Relaxed structures: Cd4MnS5

In Cd4MnS5, one S atom in 15 (next to 3 Cd and 1 Mn) was replaced by P, Se or I. All runs used one cell of 30 atoms, in which the atoms and the lattice relaxed.

Cd4MnS5 (I-4), spin-polarized, relaxed in r2SCAN:
{"group": "I-4", "cell": {"a": 9.197, "c": 5.818}, "sites": [["Cd", "8g", 0.1008, 0.2974, 0.4994], ["Mn", "2a", 0, 0, 0], ["S", "2d", 0, 0.5, 0.75], ["S", "8g", 0.0955, 0.807, 0.2389]]}

Cd4MnS5 (I-4), spin-polarized, relaxed in PBEsol:
{"group": "I-4", "cell": {"a": 9.092, "c": 5.753}, "sites": [["Cd", "8g", 0.101, 0.2969, 0.5008], ["Mn", "2a", 0, 0, 0], ["S", "2c", 0, 0.5, 0.25], ["S", "8g", 0.0945, 0.8085, 0.7635]]}

P substituting for S (next to 3 Cd and 1 Mn) in Cd4MnS5 (I-4), 1 in 15, spin-polarized, relaxed in r2SCAN:
30
Lattice="-9.1316 -0.0377 -0.0719 -0.0376 -9.2265 0.0286 4.615 -4.6215 8.7772" pbc="T T T"
Cd -3.693 -7.364 0.047
Cd -1.836 -3.664 0.006
Mn -0.011 -0.037 0
S -7.359 -0.939 1.309
S -1.793 -8.355 1.425
S 0.026 -4.626 1.442
S -3.68 -2.824 1.531
S -5.495 -6.43 1.563
Cd -2.759 -10.156 2.944
Cd -6.471 -8.369 2.872
Cd -0.93 -6.468 2.9
Mn -4.579 -4.618 2.876
Cd 0.928 -2.757 2.902
S -2.812 -5.472 4.274
S -6.345 -3.755 4.28
S -4.637 -9.251 4.373
S -0.9 -10.998 4.493
S 0.813 -7.445 4.505
Cd -5.502 -11.137 5.828
Mn 0.063 -9.272 5.808
Cd -3.518 -7.424 5.774
Cd -1.829 -3.721 5.833
Cd 1.89 -5.553 5.87
P -1.654 -8.41 7.15
S 1.716 -10.085 7.296
S 0.043 -4.589 7.311
S -3.739 -12.114 7.369
S 3.759 -6.421 7.36
Cd -2.606 -10.196 8.645
Cd -0.834 -6.576 8.667

P substituting for S (next to 3 Cd and 1 Mn) in Cd4MnS5 (I-4), 1 in 15, spin-polarized, relaxed in PBEsol:
30
Lattice="-9.0278 -0.0337 -0.0651 -0.0336 -9.1145 0.0253 4.5588 -4.5644 8.6664" pbc="T T T"
Cd -3.65 -7.266 0.048
Cd -1.823 -3.614 0.008
Mn -0.014 -0.032 0.004
S -7.291 -0.913 1.28
S -1.758 -8.262 1.394
S 0.025 -4.572 1.422
S -3.656 -2.804 1.528
S -5.427 -6.33 1.557
Cd -6.403 -8.261 2.84
Mn -4.525 -4.563 2.842
Cd -2.722 -10.035 2.91
Cd -0.924 -6.391 2.869
Cd 0.917 -2.718 2.865
S -2.8 -5.398 4.215
S -6.255 -3.717 4.214
S -4.581 -9.131 4.323
S -0.876 -10.853 4.446
S 0.798 -7.364 4.459
Mn 0.079 -9.163 5.722
Cd -3.474 -7.329 5.725
Cd -5.441 -11.002 5.759
Cd 1.869 -5.482 5.797
Cd -1.818 -3.669 5.763
P -1.592 -8.329 7.023
S 1.686 -9.954 7.19
S 0.035 -4.535 7.224
S -3.705 -11.975 7.297
S 3.723 -6.323 7.284
Cd -2.576 -10.053 8.532
Cd -0.844 -6.508 8.556

Se substituting for S (next to 3 Cd and 1 Mn) in Cd4MnS5 (I-4), 1 in 15, spin-polarized, relaxed in r2SCAN:
30
Lattice="-9.2259 0.0021 0.0023 0.0021 -9.2221 -0.0009 4.6118 -4.6112 8.7548" pbc="T T T"
Cd -3.671 -7.335 0.007
Cd -7.388 -5.599 0.042
Cd -1.871 -3.677 0.003
Cd -5.52 -1.808 0.047
Mn -0.014 -0.012 0.006
S -1.782 -8.339 1.4
S -7.459 -0.871 1.407
S -5.482 -6.396 1.535
S -0.02 -4.625 1.47
S -3.719 -2.816 1.537
Cd -2.729 -10.144 2.928
Cd -6.479 -8.29 2.913
Cd -0.949 -6.484 2.938
Mn -4.619 -4.597 2.91
Cd 0.939 -2.761 2.906
S -2.845 -5.472 4.306
S -6.394 -3.73 4.312
S -0.865 -11.024 4.426
S -4.62 -9.231 4.367
S 0.893 -7.426 4.427
Cd -5.522 -11.1 5.838
Mn 0.089 -9.263 5.773
Cd -3.752 -7.321 5.804
Cd 1.85 -5.526 5.835
Cd -1.869 -3.68 5.836
S 1.818 -10.108 7.231
Se -1.778 -8.345 7.224
S 0.003 -4.581 7.301
S -3.736 -12.082 7.362
S 3.699 -6.384 7.362

Se substituting for S (next to 3 Cd and 1 Mn) in Cd4MnS5 (I-4), 1 in 15, spin-polarized, relaxed in PBEsol:
30
Lattice="-9.1204 0.0015 0.0018 0.0016 -9.1162 -0.0008 4.5593 -4.5582 8.6557" pbc="T T T"
Cd -3.629 -7.247 0.009
Cd -7.3 -5.537 0.041
Cd -1.855 -3.631 0.003
Cd -5.46 -1.794 0.048
Mn -0.014 -0.011 0.008
S -1.748 -8.251 1.371
S -7.388 -0.853 1.377
S -5.411 -6.308 1.531
S -0.019 -4.571 1.454
S -3.686 -2.799 1.534
Cd -2.695 -10.028 2.893
Cd -6.411 -8.194 2.879
Cd -0.941 -6.413 2.905
Mn -4.567 -4.544 2.878
Cd 0.93 -2.725 2.875
S -2.827 -5.4 4.243
S -4.568 -9.125 4.317
S -6.307 -3.695 4.25
S -0.849 -10.885 4.389
S 0.874 -7.352 4.39
Mn 0.098 -9.161 5.699
Cd -3.708 -7.232 5.739
Cd -5.461 -10.977 5.773
Cd 1.834 -5.463 5.769
Cd -1.853 -3.637 5.77
S 1.783 -9.983 7.138
Se -1.738 -8.262 7.122
S 0.002 -4.529 7.22
S -3.703 -11.959 7.292
S 3.666 -6.295 7.294

I substituting for S (next to 3 Cd and 1 Mn) in Cd4MnS5 (I-4), 1 in 15, spin-polarized, relaxed in r2SCAN:
30
Lattice="-9.3185 0.009 0.0101 0.009 -9.3089 -0.0027 4.6541 -4.6564 8.8355" pbc="T T T"
Mn -0.03 -0.019 0.002
Cd -7.576 -5.907 0.268
Cd -5.453 -1.563 0.262
S -1.785 -8.416 1.399
S -7.569 -0.862 1.442
S -0.043 -4.666 1.505
S -5.495 -6.468 1.575
S -3.728 -2.847 1.567
Cd -2.708 -10.229 2.948
Mn -4.67 -4.618 2.937
Cd 0.971 -2.81 2.938
Cd -6.538 -8.374 2.956
Cd -0.977 -6.56 2.965
S -2.869 -5.491 4.324
S -4.654 -9.35 4.385
S -6.446 -3.771 4.354
S -0.85 -11.142 4.455
S 0.915 -7.478 4.454
Mn 0.282 -9.432 5.678
Cd -4.064 -7.26 5.658
Cd -5.566 -11.217 5.886
Cd 1.852 -5.558 5.888
Cd -1.89 -3.704 5.889
S 1.868 -10.209 7.288
I -1.821 -8.413 7.309
S -3.78 -12.229 7.42
S 3.7 -6.436 7.444
S 0.003 -4.591 7.357
Cd 0.976 -12.047 8.836
Cd 2.769 -8.375 8.832

I substituting for S (next to 3 Cd and 1 Mn) in Cd4MnS5 (I-4), 1 in 15, spin-polarized, relaxed in PBEsol:
30
Lattice="-9.1935 0.0116 0.009 0.0116 -9.1884 -0.0042 4.594 -4.5961 8.7228" pbc="T T T"
Cd -3.629 -7.292 0.002
Mn -0.028 -0.01 0.004
Cd -7.463 -5.815 0.249
Cd -5.395 -1.567 0.249
S -1.744 -8.312 1.368
S -7.487 -0.841 1.409
S -0.04 -4.601 1.484
S -5.414 -6.37 1.567
S -3.688 -2.827 1.56
Cd -2.666 -10.098 2.903
Cd -6.455 -8.266 2.916
Cd -0.96 -6.478 2.928
Mn -4.608 -4.563 2.899
Cd 0.963 -2.766 2.908
S -4.586 -9.225 4.328
S -2.842 -5.409 4.253
S -6.339 -3.726 4.286
S -0.832 -10.985 4.407
S 0.9 -7.387 4.408
Mn 0.282 -9.309 5.599
Cd -3.99 -7.165 5.604
Cd -5.496 -11.068 5.814
Cd 1.84 -5.487 5.813
Cd -1.868 -3.655 5.811
S 1.828 -10.068 7.187
I -1.768 -8.317 7.193
S -3.734 -12.081 7.331
S 0.004 -4.534 7.262
S 3.665 -6.333 7.368
Cd 2.727 -8.263 8.715
